Relaxed structures: V8Au

Biaxial strain was applied to V8Au in the (001) plane. Positive strain is tensile. The atoms and the rest of the lattice relaxed, so that the only stress is the imposed one.

V8Au (I4/mmm), relaxed in HSE06:
{"group": "I4/mmm", "cell": {"a": 8.881, "c": 3.071}, "sites": [["Au", "2a", 0, 0, 0], ["V", "8h", 0.1751, 0.1751, 0.5], ["V", "8i", 0, 0.3359, 0]]}

V8Au (I4/mmm), relaxed in HSE12:
{"group": "I4/mmm", "cell": {"a": 8.865, "c": 3.065}, "sites": [["Au", "2a", 0, 0, 0], ["V", "8h", 0.1752, 0.1752, 0.5], ["V", "8i", 0, 0.3358, 0]]}

V8Au (I4/mmm), -2% biaxial strain in the (001) plane, relaxed in r2SCAN:
{"group": "I4/mmm", "cell": {"a": 8.744, "c": 3.156}, "sites": [["Au", "2a", 0, 0, 0], ["V", "8h", 0.1738, 0.1738, 0.5], ["V", "8i", 0, 0.3347, 0]]}

V8Au (I4/mmm), -2% biaxial strain in the (001) plane, relaxed in PBEsol:
{"group": "I4/mmm", "cell": {"a": 8.688, "c": 3.126}, "sites": [["Au", "2a", 0, 0, 0], ["V", "8h", 0.1739, 0.1739, 0.5], ["V", "8i", 0, 0.3345, 0]]}

V8Au (I4/mmm), -2% biaxial strain in the (001) plane, relaxed in HSE06:
{"group": "I4/mmm", "cell": {"a": 8.703, "c": 3.141}, "sites": [["Au", "2a", 0, 0, 0], ["V", "8h", 0.1745, 0.1745, 0.5], ["V", "8i", 0, 0.3351, 0]]}

V8Au (I4/mmm), -2% biaxial strain in the (001) plane, relaxed in HSE12:
{"group": "I4/mmm", "cell": {"a": 8.688, "c": 3.136}, "sites": [["Au", "2a", 0, 0, 0], ["V", "8h", 0.1745, 0.1745, 0.5], ["V", "8i", 0, 0.3351, 0]]}

V8Au (I4/mmm), -1% biaxial strain in the (001) plane, relaxed in r2SCAN:
{"group": "I4/mmm", "cell": {"a": 8.834, "c": 3.12}, "sites": [["Au", "2a", 0, 0, 0], ["V", "8h", 0.1742, 0.1742, 0.5], ["V", "8i", 0, 0.3351, 0]]}

V8Au (I4/mmm), -1% biaxial strain in the (001) plane, relaxed in PBEsol:
{"group": "I4/mmm", "cell": {"a": 8.777, "c": 3.092}, "sites": [["Au", "2a", 0, 0, 0], ["V", "8h", 0.1742, 0.1742, 0.5], ["V", "8i", 0, 0.3348, 0]]}

V8Au (I4/mmm), -1% biaxial strain in the (001) plane, relaxed in HSE06:
{"group": "I4/mmm", "cell": {"a": 8.792, "c": 3.104}, "sites": [["Au", "2a", 0, 0, 0], ["V", "8h", 0.1748, 0.1748, 0.5], ["V", "8i", 0, 0.3355, 0]]}

V8Au (I4/mmm), -1% biaxial strain in the (001) plane, relaxed in HSE12:
{"group": "I4/mmm", "cell": {"a": 8.777, "c": 3.099}, "sites": [["Au", "2a", 0, 0, 0], ["V", "8h", 0.1749, 0.1749, 0.5], ["V", "8i", 0, 0.3354, 0]]}

V8Au (I4/mmm), +1% biaxial strain in the (001) plane, relaxed in r2SCAN:
{"group": "I4/mmm", "cell": {"a": 9.012, "c": 3.055}, "sites": [["Au", "2a", 0, 0, 0], ["V", "8h", 0.1748, 0.1748, 0.5], ["V", "8i", 0, 0.3358, 0]]}

V8Au (I4/mmm), +1% biaxial strain in the (001) plane, relaxed in PBEsol:
{"group": "I4/mmm", "cell": {"a": 8.954, "c": 3.029}, "sites": [["Au", "2a", 0, 0, 0], ["V", "8h", 0.1747, 0.1747, 0.5], ["V", "8i", 0, 0.3354, 0]]}

V8Au (I4/mmm), +1% biaxial strain in the (001) plane, relaxed in HSE06:
{"group": "I4/mmm", "cell": {"a": 8.97, "c": 3.039}, "sites": [["Au", "2a", 0, 0, 0], ["V", "8h", 0.1754, 0.1754, 0.5], ["V", "8i", 0, 0.3364, 0]]}

V8Au (I4/mmm), +1% biaxial strain in the (001) plane, relaxed in HSE12:
{"group": "I4/mmm", "cell": {"a": 8.954, "c": 3.033}, "sites": [["Au", "2a", 0, 0, 0], ["V", "8h", 0.1755, 0.1755, 0.5], ["V", "8i", 0, 0.3365, 0]]}

V8Au (I4/mmm), +2% biaxial strain in the (001) plane, relaxed in r2SCAN:
{"group": "I4/mmm", "cell": {"a": 9.101, "c": 3.025}, "sites": [["Au", "2a", 0, 0, 0], ["V", "8h", 0.175, 0.175, 0.5], ["V", "8i", 0, 0.3362, 0]]}

V8Au (I4/mmm), +2% biaxial strain in the (001) plane, relaxed in PBEsol:
{"group": "I4/mmm", "cell": {"a": 9.043, "c": 3.0}, "sites": [["Au", "2a", 0, 0, 0], ["V", "8h", 0.175, 0.175, 0.5], ["V", "8i", 0, 0.3357, 0]]}

V8Au (I4/mmm), +2% biaxial strain in the (001) plane, relaxed in HSE06:
{"group": "I4/mmm", "cell": {"a": 9.059, "c": 3.009}, "sites": [["Au", "2a", 0, 0, 0], ["V", "8h", 0.1757, 0.1757, 0.5], ["V", "8i", 0, 0.3369, 0]]}

V8Au (I4/mmm), +2% biaxial strain in the (001) plane, relaxed in HSE12:
{"group": "I4/mmm", "cell": {"a": 9.043, "c": 3.004}, "sites": [["Au", "2a", 0, 0, 0], ["V", "8h", 0.1758, 0.1758, 0.5], ["V", "8i", 0, 0.3371, 0]]}

V8Au (I4/mmm), +2% biaxial strain in the (001) plane, other dimensions held, relaxed in r2SCAN:
{"group": "I4/mmm", "cell": {"a": 9.101, "c": 3.086}, "sites": [["Au", "2a", 0, 0, 0], ["V", "8h", 0.1751, 0.1751, 0.5], ["V", "8i", 0, 0.3363, 0]]}

V8Au (I4/mmm), +2% biaxial strain in the (001) plane, other dimensions held, relaxed in PBEsol:
{"group": "I4/mmm", "cell": {"a": 9.043, "c": 3.059}, "sites": [["Au", "2a", 0, 0, 0], ["V", "8h", 0.175, 0.175, 0.5], ["V", "8i", 0, 0.3358, 0]]}

V8Au (I4/mmm), +2% biaxial strain in the (001) plane, other dimensions held, relaxed in HSE06:
{"group": "I4/mmm", "cell": {"a": 9.059, "c": 3.071}, "sites": [["Au", "2a", 0, 0, 0], ["V", "8h", 0.176, 0.176, 0.5], ["V", "8i", 0, 0.337, 0]]}

V8Au (I4/mmm), +2% biaxial strain in the (001) plane, other dimensions held, relaxed in HSE12:
{"group": "I4/mmm", "cell": {"a": 9.043, "c": 3.065}, "sites": [["Au", "2a", 0, 0, 0], ["V", "8h", 0.1761, 0.1761, 0.5], ["V", "8i", 0, 0.3371, 0]]}
